Relaxed structures from a DFT study of randomly placed Al vacancies in Al3Zr (I4/mmm); D023 structure, 5.8 per 100 lattice sites, or 8% of the Al sites

They can include metastable forms, forms that only their symmetry keeps from distorting, and reference structures, such as a clean host or a free molecule. Many lattices were held, and may come from another functional. Learned potentials proposed many of the starting structures, and made any amorphous part.

A periodic cell (144 Al and 52 Zr atoms), relaxed in PBEsol with the lattice free:
196
Lattice="-7.9663 -11.9354 0.003 11.9579 -7.9625 -0.0033 -0.0052 -0.0007 17.0298" pbc="T T T"
Al 1.949 -15.923 0.016
Al -3.903 -13.979 0.004
Al -0.054 -13.973 0.031
Al -1.984 -11.919 0.006
Al 2.023 -11.897 0.013
Al -0.015 -9.936 0.007
Al 5.974 -8.124 0.001
Al 2.057 -7.992 0.009
Al 4.13 -5.992 0.017
Al 7.83 -5.993 0.027
Zr 3.987 -15.92 1.983
Zr -3.984 -11.929 1.984
Zr -0.001 -11.929 2.015
Zr 3.997 -11.937 2.018
Zr 7.97 -11.942 2.014
Zr -0.003 -7.952 2
Zr 7.974 -7.963 2.016
Zr -4 -7.945 1.983
Zr 3.991 -7.949 2.023
Zr 0.015 -3.975 1.987
Zr 3.984 -4.003 2.025
Zr 0.004 -0.003 1.976
Al 1.967 -17.918 2.129
Zr 0.011 -15.939 2.057
Al 5.977 -13.919 2.115
Al 9.95 -9.951 2.087
Al -5.978 -9.95 2.132
Al -1.998 -9.939 2.145
Al 2.015 -9.941 2.118
Al -1.996 -5.959 2.127
Al 2.025 -5.969 2.135
Al 2.015 -1.995 2.144
Al -1.983 -13.951 2.207
Al 1.982 -13.93 2.158
Al 5.982 -9.931 2.156
Al 5.976 -11.953 4.247
Al 7.97 -9.951 4.238
Al 3.997 -9.94 4.24
Al 9.959 -7.972 4.248
Al 2.001 -7.949 4.247
Al 5.975 -7.928 4.218
Al 3.979 -5.966 4.24
Al 3.997 -17.918 4.262
Al 1.996 -15.93 4.277
Al 5.979 -15.924 4.26
Al -3.993 -13.936 4.28
Al 0.019 -13.921 4.327
Al 3.981 -13.931 4.258
Al 7.969 -13.924 4.251
Al -5.967 -11.942 4.265
Al -1.983 -11.944 4.286
Al 2.004 -11.934 4.269
Al -3.987 -9.955 4.263
Al 0 -9.96 4.285
Al -1.997 -7.952 4.259
Al -0.002 -5.953 4.257
Al 7.982 -5.981 4.252
Al -2 -3.971 4.253
Al 2.016 -3.971 4.285
Al 5.966 -3.998 4.257
Al 0.002 -1.991 4.264
Al 3.958 -15.913 6.383
Al -3.945 -11.982 6.399
Al 3.962 -11.937 6.379
Al 7.971 -11.936 6.379
Al -0.008 -7.991 6.373
Al -3.996 -7.948 6.401
Al 3.998 -7.913 6.361
Al 7.969 -7.917 6.353
Al 0.034 -3.952 6.406
Al 0.015 -0.031 6.412
Zr 2.034 -17.938 6.519
Zr -1.978 -14.018 6.489
Zr 1.967 -13.914 6.513
Zr 5.966 -13.929 6.525
Zr -5.971 -9.956 6.529
Zr 9.957 -9.952 6.478
Zr -2.03 -9.937 6.511
Zr 2.014 -9.928 6.501
Zr 5.982 -9.939 6.515
Zr -1.985 -5.962 6.515
Zr 1.977 -5.979 6.503
Zr 5.963 -5.902 6.477
Zr 2.016 -1.968 6.494
Al 3.999 -17.88 8.549
Al 1.97 -15.909 8.494
Al -3.992 -13.97 8.535
Al -0.01 -13.936 8.482
Al 3.971 -13.935 8.533
Al -1.97 -11.978 8.486
Al 1.969 -11.941 8.497
Al 5.984 -11.941 8.537
Al -0.005 -9.987 8.476
Al 8.005 -9.96 8.517
Al 3.982 -9.941 8.504
Al -2.019 -7.97 8.532
Al 10.041 -8.002 8.525
Al 2.003 -7.949 8.505
Al 5.974 -7.913 8.488
Al 0.01 -5.991 8.513
Al 7.966 -5.951 8.479
Al 3.978 -5.868 8.513
Al 5.963 -3.979 8.519
Al -1.941 -3.938 8.525
Al 1.985 -3.941 8.518
Al 5.986 -15.91 8.568
Al 7.974 -13.902 8.552
Al -6.031 -11.991 8.559
Al -3.993 -9.964 8.553
Zr 1.982 -17.904 10.519
Zr -1.976 -13.926 10.533
Zr 1.97 -13.928 10.535
Zr -1.96 -9.978 10.517
Zr 9.948 -9.953 10.547
Zr 1.994 -9.943 10.517
Zr 5.978 -9.925 10.503
Zr -1.967 -5.967 10.524
Zr 1.98 -5.971 10.515
Zr 5.992 -5.973 10.519
Zr 5.975 -13.921 10.58
Zr -5.971 -9.949 10.561
Al 0.005 -7.965 10.648
Al 7.97 -7.955 10.638
Al 3.985 -7.919 10.638
Al 0.025 -3.954 10.628
Zr 2.01 -2.005 10.564
Al -0.025 -15.916 10.658
Al -3.995 -11.972 10.722
Al 0.003 -11.949 10.678
Al 3.984 -11.936 10.659
Al 4.006 -15.911 10.777
Al 7.971 -11.96 10.759
Al -7.944 -11.947 10.774
Al -3.982 -7.952 10.796
Al 3.983 -5.955 12.736
Al 2.018 -3.981 12.73
Al 5.966 -3.978 12.748
Al 3.923 -17.917 12.771
Al 1.978 -15.923 12.789
Al -3.975 -13.946 12.752
Al 0.003 -13.946 12.792
Al 3.944 -13.924 12.779
Al -1.977 -11.959 12.791
Al 1.998 -11.942 12.789
Al 5.955 -11.914 12.781
Al -3.915 -10.005 12.764
Al 7.958 -9.953 12.783
Al 0.004 -9.948 12.788
Al 3.98 -9.946 12.779
Al -1.956 -7.957 12.768
Al 5.969 -7.951 12.774
Al 9.935 -7.973 12.779
Al 2.006 -7.949 12.77
Al 0.005 -5.958 12.755
Al 7.973 -5.97 12.777
Al -1.999 -3.975 12.767
Al -0.033 -2.012 12.769
Al -5.977 -9.961 14.669
Al 5.96 -13.93 14.772
Al -2.016 -5.96 14.78
Al 2.008 -1.965 14.751
Al 1.962 -17.919 14.911
Al -1.986 -13.959 14.897
Al 1.978 -13.929 14.918
Al 9.94 -9.963 14.91
Al -1.989 -9.934 14.891
Al 2.006 -9.944 14.921
Al 5.962 -9.948 14.894
Al 2.014 -5.968 14.891
Al 5.972 -5.973 14.874
Zr -0.004 -15.933 15.024
Zr 3.943 -15.914 15.017
Zr -3.942 -11.958 15.027
Zr 0 -11.941 15.048
Zr 3.957 -11.924 15.012
Zr 7.949 -11.936 14.972
Zr 0.018 -7.955 15.027
Zr 3.988 -7.955 14.994
Zr 7.945 -7.97 15.003
Zr 11.924 -7.972 15.013
Zr -3.988 -7.938 14.964
Zr 0.018 -3.984 15.023
Zr 3.989 -4.004 15
Al 3.979 -17.922 17
Al 5.974 -15.934 16.967
Al 4.008 -13.888 17.012
Al 7.942 -13.886 16.99
Al -5.965 -11.944 16.982
Al 5.972 -11.791 17.015
Al -3.998 -9.936 16.983
Al 9.9 -8.007 17.022
Al -2.011 -7.934 16.999
Al -0.014 -5.964 17.02
Al 2.041 -3.986 17.023
Al -2.035 -3.937 17.013
Al 0.031 -1.993 17.008

A periodic cell (144 Al and 52 Zr atoms), relaxed in PBEsol with the lattice free:
196
Lattice="9.9825 1.9931 8.5029 1.9932 13.9366 -8.4954 -9.9742 9.9559 8.4954" pbc="T T T"
Zr 2.001 13.947 -6.475
Al 0.003 15.9 -6.362
Al -0.001 9.985 -4.255
Al 1.962 11.945 -4.239
Al 0.004 13.927 -4.238
Al 3.998 13.916 -4.218
Al -1.964 15.937 -4.209
Al 1.983 15.917 -4.212
Al 1.988 5.99 -2.1
Al 1.963 9.993 -2.077
Al 1.976 13.934 -2.09
Al 5.962 13.939 -2.108
Al -1.983 13.966 -2.113
Al -1.957 17.907 -2.094
Al 1.995 17.921 -2.104
Zr 0.003 8.006 -1.988
Zr 3.955 7.997 -1.99
Zr 3.967 11.949 -1.963
Zr -0.013 11.967 -1.98
Zr 3.975 15.927 -1.993
Zr 7.984 15.917 -2
Zr -3.97 19.882 -1.996
Zr 0.032 15.93 -1.906
Al 0 2.006 0.005
Al 1.95 4.035 0.004
Al 4.04 5.976 -0.037
Al -1.935 7.901 0.028
Al 1.954 7.939 0.032
Al 3.946 9.971 0.037
Al 5.968 11.96 0.018
Al -3.925 13.907 0.002
Al 8.016 13.946 0.045
Al 3.896 13.962 0.046
Al 5.964 15.929 0.016
Al 9.987 15.901 0.036
Al -1.95 15.963 0.039
Al -4.005 17.917 0.019
Al 3.943 17.876 0.02
Al -6.003 19.946 -0.028
Al -1.966 19.854 0.019
Al 1.967 19.869 -0.006
Al -4.006 21.886 -0.018
Al -0.05 10.049 0.106
Al 1.872 12.091 0.135
Zr 0.144 15.758 1.854
Zr -0.003 3.957 2.047
Zr 3.991 3.983 2.005
Zr 4.032 7.924 1.999
Zr -3.991 7.971 1.99
Zr 7.97 11.935 2.005
Zr -4.01 11.952 2.017
Zr 3.994 11.967 2.048
Zr -3.998 15.911 2.006
Zr 4.021 15.928 2.037
Zr 7.967 15.945 2.023
Zr -7.978 19.914 2.008
Zr -4.021 19.905 1.997
Zr 0.031 19.895 2
Zr 3.993 19.91 1.997
Al 1.993 1.981 2.134
Al -1.966 5.973 2.117
Al 1.975 5.969 2.096
Zr 0.012 7.984 2.067
Al 5.992 9.951 2.115
Al -5.996 13.935 2.134
Al -1.943 13.882 2.102
Al 6.004 13.942 2.138
Al -6 17.916 2.143
Al 6.004 5.963 2.171
Al 2.049 9.925 2.235
Al -1.952 17.89 2.214
Al 2.005 17.886 2.152
Al 5.991 17.928 2.152
Al -1.992 21.845 2.229
Al -6.016 21.903 2.182
Al -1.977 9.982 2.276
Zr 0.094 11.882 2.369
Al -3.975 5.977 4.245
Al 0.002 5.971 4.238
Al -2.008 7.942 4.234
Al 2.024 7.91 4.236
Al 4.063 9.935 4.232
Al -4.027 9.954 4.249
Al -6.002 11.948 4.241
Al 6.016 11.956 4.247
Al 8.016 13.942 4.24
Al 4.069 13.986 4.238
Al -0.073 14.053 4.249
Al -2.014 15.938 4.244
Al 2.016 15.925 4.21
Al 0.005 17.891 4.207
Al 1.99 19.923 4.22
Al -0.024 21.879 4.231
Al 3.986 1.982 4.25
Al -1.991 3.977 4.278
Al 1.999 3.97 4.257
Al 5.995 3.968 4.254
Al 3.998 5.965 4.253
Al 8.005 5.967 4.26
Al -6 7.958 4.275
Al 6.016 7.966 4.258
Al 9.983 7.973 4.269
Al 8.004 9.966 4.27
Al -2.101 11.985 4.258
Al -4.027 13.955 4.264
Al -5.992 15.945 4.285
Al 6.007 15.939 4.276
Al -8.001 17.945 4.267
Al -3.994 17.926 4.259
Al 4.017 17.922 4.255
Al -5.993 19.923 4.258
Al 6.003 19.914 4.262
Al -3.967 21.874 4.265
Al 3.995 21.913 4.277
Al -2.001 23.883 4.251
Al -0.012 11.951 6.156
Al 4.011 11.954 6.244
Al 0.01 7.979 6.264
Al -3.968 19.902 6.288
Al -0.037 19.926 6.254
Al 0.036 23.897 6.332
Al 3.994 3.974 6.374
Al 7.989 3.978 6.381
Al -4.018 7.952 6.359
Al 3.997 7.968 6.354
Al 8.028 7.97 6.401
Zr 2.001 9.969 6.392
Al -7.992 11.915 6.367
Al -4.008 11.977 6.365
Al 8.006 11.98 6.406
Zr 1.998 13.941 6.409
Al -0.023 15.936 6.35
Al 4.012 15.929 6.355
Al 3.992 19.941 6.372
Zr -1.994 5.985 6.483
Zr 2.002 5.955 6.505
Zr 6.008 5.973 6.502
Zr 9.994 5.955 6.47
Zr -5.981 9.965 6.487
Zr -2.022 9.952 6.459
Zr 6.026 9.954 6.51
Zr -6.026 13.922 6.488
Zr -2.021 13.963 6.485
Zr 6.014 13.951 6.491
Zr -1.978 17.924 6.46
Zr 1.998 17.931 6.469
Zr 5.992 17.948 6.52
Zr -1.994 21.943 6.514
Zr 1.984 21.894 6.483
Al 0.012 9.956 8.428
Al 2 11.946 8.416
Al -0.001 13.925 8.44
Al 6.016 3.983 8.507
Al 3.995 5.957 8.501
Al 8.038 6.027 8.505
Al -1.991 7.937 8.487
Al 1.99 7.974 8.46
Al 5.971 7.964 8.503
Al -7.991 9.912 8.473
Al -4.002 9.946 8.489
Al 3.998 9.981 8.458
Al -6.015 11.948 8.491
Al -1.985 11.949 8.452
Al 6.092 11.985 8.505
Al 4.026 13.936 8.469
Al -3.998 13.961 8.462
Al -2.024 15.939 8.454
Al 1.999 15.924 8.464
Al -3.984 17.913 8.451
Al -0.004 17.936 8.465
Al 3.99 17.9 8.501
Al -1.995 19.92 8.468
Al 1.989 19.925 8.487
Al 0.008 21.928 8.513
Al 1.993 23.894 8.499
Zr 6.007 5.969 10.509
Zr -5.993 9.945 10.504
Zr -1.991 9.958 10.471
Zr 2.002 9.962 10.484
Zr -1.986 13.932 10.479
Zr 1.998 13.928 10.466
Zr -1.983 17.926 10.49
Zr 1.981 17.929 10.494
Al 0.005 7.97 10.619
Al 3.996 7.973 10.636
Al -3.99 11.943 10.613
Al 0.01 11.937 10.621
Al 3.996 11.95 10.626
Al 0.002 15.926 10.605
Al 0.003 19.947 10.645
Al -1.987 11.942 12.733
Al 0.011 13.934 12.739
Al 1.986 15.932 12.744
Al 0.01 9.944 12.762
Al 1.995 11.928 12.771
Zr -0.014 11.962 14.986

A periodic cell (144 Al and 52 Zr atoms), relaxed in PBEsol with the lattice free:
196
Lattice="-11.9255 3.9808 0.0025 -3.9748 -15.9224 -0.0027 -0.0024 0.0036 17.0558" pbc="T T T"
Al -2.025 -8.051 0
Al -13.931 -7.955 0.003
Al -7.858 -5.986 0.001
Al -2.007 -3.959 0.008
Al -4.003 -1.963 0.005
Al -2.006 0.075 0.008
Al -11.925 2.03 0.007
Zr -3.973 -15.875 2.001
Zr -11.922 -11.943 2.01
Zr -7.959 -11.944 2.018
Zr -3.992 -11.936 1.958
Zr -7.951 -7.984 1.993
Zr -3.963 -7.987 2.029
Zr -11.908 -7.949 2.004
Zr -11.917 -3.982 2.015
Zr -7.946 -3.974 2.001
Zr -3.975 -3.979 2.005
Zr -11.915 -0.012 1.981
Zr -7.944 0.007 2.02
Zr -3.984 -0.002 2.023
Al -5.977 -13.925 2.124
Al -9.943 -9.968 2.116
Al -13.909 -9.938 2.114
Al -5.967 -9.943 2.107
Al -13.919 -5.983 2.142
Al -9.893 -5.969 2.11
Al -2.023 -5.982 2.104
Al -9.922 -1.982 2.117
Al -5.959 -1.999 2.096
Al -5.969 1.991 2.136
Al -1.95 -1.978 2.204
Al -9.964 2.008 2.229
Al -3.967 -13.947 4.242
Al -5.955 -11.948 4.236
Al -7.957 -9.974 4.249
Al -3.98 -9.957 4.243
Al -13.933 -7.97 4.239
Al -9.935 -7.981 4.247
Al -5.96 -7.953 4.215
Al -1.995 -7.952 4.247
Al -7.943 -5.981 4.222
Al -3.97 -5.96 4.223
Al -9.933 -3.977 4.249
Al -5.963 -3.981 4.222
Al -1.955 -3.946 4.249
Al -11.922 -1.972 4.245
Al -7.939 -13.939 4.25
Al -13.921 -11.962 4.264
Al -9.945 -11.946 4.268
Al -11.947 -9.982 4.258
Al -11.922 -5.972 4.254
Al -7.96 -1.966 4.251
Al -3.964 -1.977 4.263
Al -9.957 0.048 4.262
Al -5.955 0.014 4.253
Al -1.956 -0.02 4.26
Al -7.956 2.01 4.274
Al -11.898 0.076 6.287
Al -11.887 3.949 6.292
Al -3.96 -11.955 6.377
Al -7.993 -11.949 6.379
Al -11.928 -7.987 6.36
Al -7.978 -7.987 6.37
Al -3.979 -7.962 6.365
Al -11.927 -3.973 6.373
Al -7.952 -3.987 6.36
Al -3.979 -3.982 6.351
Al -7.946 0.007 6.369
Al -3.999 0.028 6.382
Zr -9.976 -13.901 6.52
Zr -5.962 -13.925 6.522
Zr -13.902 -9.97 6.491
Zr -9.981 -9.997 6.506
Zr -5.981 -9.969 6.515
Zr -13.908 -5.982 6.518
Zr -9.948 -5.978 6.506
Zr -5.977 -5.984 6.494
Zr -1.978 -5.962 6.508
Zr -9.936 -1.982 6.514
Zr -5.969 -1.983 6.52
Zr -2.004 -1.969 6.537
Zr -9.837 2.044 6.552
Al -3.912 -13.971 8.512
Al -8.017 -13.899 8.53
Al -13.657 -11.912 8.538
Al -5.95 -11.949 8.524
Al -8.015 -9.985 8.524
Al -3.964 -9.967 8.528
Al -13.833 -8.019 8.519
Al -10.019 -8.021 8.519
Al -5.971 -7.975 8.526
Al -1.99 -7.952 8.525
Al -7.967 -5.995 8.524
Al -3.979 -5.973 8.52
Al -11.925 -5.943 8.527
Al -9.938 -3.98 8.525
Al -5.968 -3.986 8.523
Al -1.983 -3.962 8.513
Al -11.915 -1.955 8.517
Al -7.955 -2.009 8.529
Al -3.993 -1.967 8.53
Al -9.863 0.05 8.526
Al -1.997 0.014 8.517
Al -6.048 0.056 8.54
Al -11.868 2.041 8.503
Al -10.185 -11.947 8.551
Zr -5.962 -13.929 10.521
Zr -5.973 -9.962 10.542
Zr -13.905 -5.981 10.544
Zr -9.943 -5.976 10.543
Zr -5.97 -5.975 10.547
Zr -1.988 -5.956 10.538
Zr -9.937 -1.982 10.531
Zr -5.975 -1.986 10.536
Zr -1.978 -1.976 10.521
Zr -9.95 -9.955 10.564
Zr -13.908 -9.942 10.568
Zr -9.923 2.003 10.559
Zr -5.991 1.998 10.603
Al -15.875 -11.932 10.667
Al -7.978 -11.944 10.668
Al -3.966 -11.949 10.685
Al -11.926 -7.967 10.691
Al -7.961 -7.971 10.687
Al -3.974 -7.964 10.703
Al -11.928 -3.973 10.691
Al -7.956 -3.985 10.691
Al -3.983 -3.972 10.692
Al -11.912 0.019 10.676
Al -3.992 0.012 10.67
Al -7.96 0.03 10.785
Al -11.935 -11.956 10.87
Al -7.931 -13.931 12.796
Al -3.966 -13.927 12.81
Al -13.957 -11.933 12.809
Al -9.888 -11.91 12.815
Al -5.954 -11.944 12.811
Al -7.951 -9.953 12.804
Al -3.964 -9.951 12.823
Al -11.945 -9.932 12.817
Al -9.935 -7.961 12.806
Al -13.939 -7.944 12.848
Al -5.957 -7.934 12.832
Al -11.943 -5.975 12.821
Al -7.938 -5.972 12.825
Al -3.981 -5.974 12.826
Al -13.912 -3.987 12.821
Al -9.944 -3.982 12.802
Al -5.961 -3.991 12.829
Al -1.988 -3.976 12.798
Al -11.922 -1.978 12.799
Al -7.959 -1.982 12.813
Al -3.97 -1.98 12.804
Al -9.946 0.014 12.808
Al -5.935 -0.017 12.821
Al -1.981 0.002 12.798
Al -11.922 1.999 12.787
Al -9.92 2.001 14.849
Al -5.981 1.987 14.812
Al -5.953 -13.917 14.948
Al -9.941 -9.956 14.943
Al -13.941 -9.911 14.941
Al -5.98 -9.935 14.923
Al -9.939 -5.965 14.933
Al -2.017 -5.997 14.945
Al -9.941 -1.983 14.942
Al -1.991 -1.98 14.931
Zr -3.986 -15.912 15.033
Zr -11.939 -11.921 15.006
Zr -7.947 -11.94 15.029
Zr -7.958 -7.959 15.049
Zr -3.955 -8.005 15.021
Zr -11.933 -3.974 15.049
Zr -7.959 -3.985 15.043
Al -5.954 -2.011 14.958
Zr -7.955 -0.01 15.012
Zr -3.962 0.001 15.036
Zr -3.998 -11.897 15.098
Zr -11.924 -7.96 15.061
Zr -3.961 -3.992 15.051
Zr -11.938 0.005 15.058
Al -8.136 -13.932 17.044
Al -13.893 -11.922 17.043
Al -11.858 -9.976 17.048
Al -8.021 -9.983 17.045
Al -5.929 -8.007 17.046
Al -9.927 -7.93 17.049
Al -11.961 -5.967 17.036
Al -5.953 -4.065 17.05
Al -7.896 -1.958 17.048
Al -9.897 0.039 17.047
Al -7.86 2.002 17.031
Al -5.988 -11.971 17.052
Al -4.022 -6.021 17.053
Al -9.922 -3.964 17.05
Al -11.937 -2.002 17.052
